Relaxed structures from a DFT study of these cases:
- the Σ5 (210)[001] symmetric tilt grain boundary in fcc Cu; pulled along its normal at 0 K with the lateral lattice held, 30-site bicrystal 3.6 Å across at its narrowest with boundaries 12 Å apart
- a perfect crystal of fcc Cu; pulled normal to (210) at 0 K with the lateral lattice held and no shear, in its smallest cell

They can include metastable forms, forms that only their symmetry keeps from distorting, and reference structures, such as a clean host or a free molecule. Many lattices were held, and may come from another functional. Learned potentials proposed many of the starting structures, and made any amorphous part.

A periodic cell (30 Cu atoms), relaxed in RPBE with the lattice held, which leaves a tensile stress of 4.6 GPa along z:
30
Lattice="3.6801 0 0 -1.84 4.1144 0 0 0 26.1687" pbc="T T T"
Cu -0.93 3.995 0.002
Cu 0.913 2.394 1.199
Cu 2.755 0.751 1.826
Cu -0.926 3.262 2.735
Cu 0.915 1.595 3.609
Cu 0.915 4.087 4.43
Cu -0.925 2.452 5.275
Cu 0.916 0.816 6.127
Cu 0.917 3.293 6.963
Cu 2.757 1.656 7.814
Cu 0.917 0.021 8.659
Cu 0.917 2.511 9.481
Cu 2.757 0.846 10.354
Cu -0.924 3.357 11.263
Cu 0.918 1.716 11.891
Cu 2.761 0.108 13.085
Cu 0.919 1.711 14.283
Cu -0.923 3.353 14.909
Cu 2.758 0.841 15.819
Cu 0.917 2.507 16.692
Cu 0.917 0.017 17.513
Cu 2.757 1.651 18.358
Cu 0.917 3.288 19.21
Cu 0.915 0.81 20.046
Cu -0.925 2.447 20.898
Cu 0.915 4.081 21.743
Cu 0.915 1.59 22.565
Cu -0.926 3.256 23.438
Cu 2.755 0.745 24.347
Cu 0.913 2.386 24.975

A periodic cell (30 Cu atoms), relaxed in RPBE with the lattice held, which leaves a tensile stress of 7.9 GPa along z:
30
Lattice="3.6801 0 0 -1.84 4.1144 0 0 0 26.9309" pbc="T T T"
Cu 0.916 2.357 1.219
Cu 2.758 0.711 1.913
Cu -0.923 3.223 2.822
Cu 0.918 1.573 3.706
Cu 0.918 4.065 4.566
Cu -0.922 2.436 5.426
Cu 0.919 0.805 6.298
Cu 0.92 3.286 7.162
Cu 2.76 1.656 8.033
Cu 0.921 0.027 8.894
Cu 0.921 2.518 9.754
Cu 2.761 0.869 10.637
Cu -0.92 3.381 11.546
Cu 0.922 1.734 12.24
Cu 2.765 0.114 13.462
Cu 0.921 1.737 14.685
Cu -0.921 3.383 15.38
Cu 2.759 0.871 16.289
Cu 0.919 2.52 17.172
Cu 0.918 0.028 18.032
Cu 2.758 1.658 18.893
Cu 0.918 3.287 19.764
Cu 0.916 0.806 20.628
Cu -0.924 2.436 21.499
Cu 0.916 4.065 22.36
Cu 0.915 1.573 23.22
Cu -0.925 3.222 24.103
Cu 2.756 0.71 25.013
Cu 0.914 2.356 25.707
Cu -0.928 3.977 26.928

A periodic cell (30 Cu atoms), relaxed in RPBE with the lattice held, which leaves a tensile stress of 10.4 GPa along z:
30
Lattice="3.6801 0 0 -1.84 4.1144 0 0 0 27.6931" pbc="T T T"
Cu -0.929 3.984 -0.001
Cu 0.914 2.352 1.25
Cu 2.755 0.699 2.008
Cu -0.925 3.207 2.919
Cu 0.915 1.57 3.813
Cu 0.916 4.06 4.707
Cu -0.924 2.431 5.585
Cu 0.916 0.805 6.477
Cu 0.917 3.288 7.367
Cu 2.758 1.661 8.26
Cu 0.918 0.033 9.137
Cu 0.919 2.524 10.031
Cu 2.758 0.886 10.924
Cu -0.922 3.393 11.837
Cu 0.919 1.741 12.596
Cu 2.756 0.103 13.843
Cu 0.918 1.742 15.095
Cu -0.923 3.395 15.853
Cu 2.758 0.887 16.767
Cu 0.917 2.525 17.659
Cu 0.917 0.034 18.553
Cu 2.756 1.662 19.431
Cu 0.916 3.288 20.323
Cu 0.915 0.805 21.213
Cu -0.925 2.432 22.105
Cu 0.914 4.059 22.983
Cu 0.914 1.568 23.878
Cu -0.926 3.206 24.77
Cu 2.755 0.698 25.683
Cu 0.913 2.35 26.441

A periodic cell (30 Cu atoms), relaxed in RPBE with the lattice held, which leaves a tensile stress of 12.4 GPa along z:
30
Lattice="3.6801 0 0 -1.84 4.1144 0 0 0 28.4553" pbc="T T T"
Cu 0.913 2.375 1.273
Cu 2.754 0.714 2.096
Cu -0.926 3.212 3.015
Cu 0.913 1.58 3.916
Cu 0.913 4.068 4.842
Cu -0.927 2.437 5.738
Cu 0.914 0.81 6.653
Cu 0.914 3.291 7.564
Cu 2.754 1.663 8.479
Cu 0.915 0.034 9.375
Cu 0.916 2.522 10.299
Cu 2.755 0.889 11.204
Cu -0.925 3.388 12.122
Cu 0.915 1.728 12.941
Cu 2.751 0.081 14.212
Cu 0.913 1.729 15.501
Cu -0.927 3.389 16.325
Cu 2.753 0.892 17.242
Cu 0.913 2.524 18.144
Cu 0.914 0.036 19.07
Cu 2.753 1.666 19.965
Cu 0.913 3.293 20.881
Cu 0.912 0.811 21.793
Cu -0.928 2.44 22.707
Cu 0.911 4.07 23.604
Cu 0.91 1.582 24.528
Cu -0.928 3.215 25.431
Cu 2.752 0.715 26.351
Cu 0.911 2.375 27.169
Cu -0.926 4.026 28.441

A periodic cell (30 Cu atoms), relaxed in RPBE with the lattice held, which leaves a tensile stress of 14.1 GPa along z:
30
Lattice="3.6801 0 0 -1.84 4.1144 0 0 0 29.2175" pbc="T T T"
Cu 0.911 2.405 1.303
Cu 2.749 0.736 2.193
Cu -0.93 3.222 3.118
Cu 0.91 1.593 4.029
Cu 0.911 4.077 4.979
Cu -0.929 2.442 5.896
Cu 0.912 0.81 6.832
Cu 0.912 3.287 7.762
Cu 2.752 1.655 8.699
Cu 0.913 0.02 9.616
Cu 0.913 2.504 10.566
Cu 2.752 0.873 11.479
Cu -0.929 3.36 12.404
Cu 0.911 1.691 13.292
Cu 2.748 0.038 14.617
Cu 0.907 1.691 15.917
Cu -0.933 3.361 16.8
Cu 2.747 0.873 17.726
Cu 0.907 2.505 18.64
Cu 0.907 0.021 19.589
Cu 2.746 1.657 20.506
Cu 0.906 3.289 21.442
Cu 0.906 0.813 22.372
Cu -0.934 2.446 23.31
Cu 0.906 4.08 24.225
Cu 0.906 1.597 25.174
Cu -0.933 3.228 26.09
Cu 2.748 0.739 27.016
Cu 0.908 2.407 27.896
Cu -0.923 4.062 29.186

A periodic cell (30 Cu atoms), relaxed in RPBE with the lattice held, which leaves a tensile stress of 15.5 GPa along z:
30
Lattice="3.6801 0 0 -1.84 4.1144 0 0 0 29.9797" pbc="T T T"
Cu 0.919 2.448 1.339
Cu 2.755 0.77 2.295
Cu -0.925 3.245 3.225
Cu 0.915 1.613 4.15
Cu 0.915 4.094 5.123
Cu -0.925 2.455 6.055
Cu 0.914 0.82 7.013
Cu 0.915 3.292 7.961
Cu 2.755 1.655 8.916
Cu 0.914 0.016 9.851
Cu 0.916 2.498 10.823
Cu 2.755 0.867 11.747
Cu -0.926 3.341 12.676
Cu 0.913 1.661 13.637
Cu 2.749 0.014 15.021
Cu 0.914 1.665 16.337
Cu -0.925 3.343 17.281
Cu 2.756 0.865 18.214
Cu 0.917 2.498 19.141
Cu 0.919 0.017 20.112
Cu 2.758 1.656 21.045
Cu 0.917 3.292 22.004
Cu 0.92 0.819 22.95
Cu -0.921 2.456 23.907
Cu 0.919 4.095 24.841
Cu 0.919 1.614 25.812
Cu -0.919 3.246 26.738
Cu 2.76 0.769 27.671
Cu 0.921 2.447 28.618
Cu -0.907 4.096 29.952

A periodic cell (1 Cu atom), relaxed in r2SCAN with the lattice held, which leaves a tensile stress of 0.9 GPa along z:
1
Lattice="1.7914 1.6023 -0.8011 0 -0.8011 2.4034 0 -2.4034 -0.8011" pbc="T T T"
Cu 0 0 0

A periodic cell (1 Cu atom), relaxed in r2SCAN with the lattice held, which leaves a tensile stress of 6.7 GPa along z:
1
Lattice="1.7914 1.6023 -0.8252 0 -0.8011 2.4755 0 -2.4034 -0.8252" pbc="T T T"
Cu 0 0 0

A periodic cell (1 Cu atom), relaxed in r2SCAN with the lattice held, which leaves a tensile stress of 11.3 GPa along z:
1
Lattice="1.7914 1.6023 -0.8492 0 -0.8011 2.5476 0 -2.4034 -0.8492" pbc="T T T"
Cu 0 0 0

A periodic cell (1 Cu atom), relaxed in r2SCAN with the lattice held, which leaves a tensile stress of 15.0 GPa along z:
1
Lattice="1.7914 1.6023 -0.8732 0 -0.8011 2.6197 0 -2.4034 -0.8732" pbc="T T T"
Cu 0 0 0

A periodic cell (1 Cu atom), relaxed in r2SCAN with the lattice held, which leaves a tensile stress of 17.9 GPa along z:
1
Lattice="1.7914 1.6023 -0.8973 0 -0.8011 2.6918 0 -2.4034 -0.8973" pbc="T T T"
Cu 0 0 0

A periodic cell (1 Cu atom), relaxed in r2SCAN with the lattice held, which leaves a tensile stress of 19.9 GPa along z:
1
Lattice="1.7914 1.6023 -0.9213 0 -0.8011 2.7639 0 -2.4034 -0.9213" pbc="T T T"
Cu 0 0 0

A periodic cell (1 Cu atom), relaxed in r2SCAN with the lattice held, which leaves a tensile stress of 21.2 GPa along z:
1
Lattice="1.7914 1.6023 -0.9453 0 -0.8011 2.836 0 -2.4034 -0.9453" pbc="T T T"
Cu 0 0 0

A periodic cell (1 Cu atom), relaxed in r2SCAN with the lattice held, which leaves a tensile stress of 22.1 GPa along z:
1
Lattice="1.7914 1.6023 -0.9694 0 -0.8011 2.9081 0 -2.4034 -0.9694" pbc="T T T"
Cu 0 0 0

A periodic cell (1 Cu atom), relaxed in r2SCAN with the lattice held, which leaves a tensile stress of 22.8 GPa along z:
1
Lattice="1.7914 1.6023 -0.9934 0 -0.8011 2.9802 0 -2.4034 -0.9934" pbc="T T T"
Cu 0 0 0

A periodic cell (1 Cu atom), relaxed in r2SCAN with the lattice held, which leaves a tensile stress of 23.2 GPa along z:
1
Lattice="1.7914 1.6023 -1.0174 0 -0.8011 3.0523 0 -2.4034 -1.0174" pbc="T T T"
Cu 0 0 0

A periodic cell (1 Cu atom), relaxed in r2SCAN with the lattice held, which leaves a tensile stress of 23.3 GPa along z:
1
Lattice="1.7914 1.6023 -1.0655 0 -0.8011 3.1965 0 -2.4034 -1.0655" pbc="T T T"
Cu 0 0 0
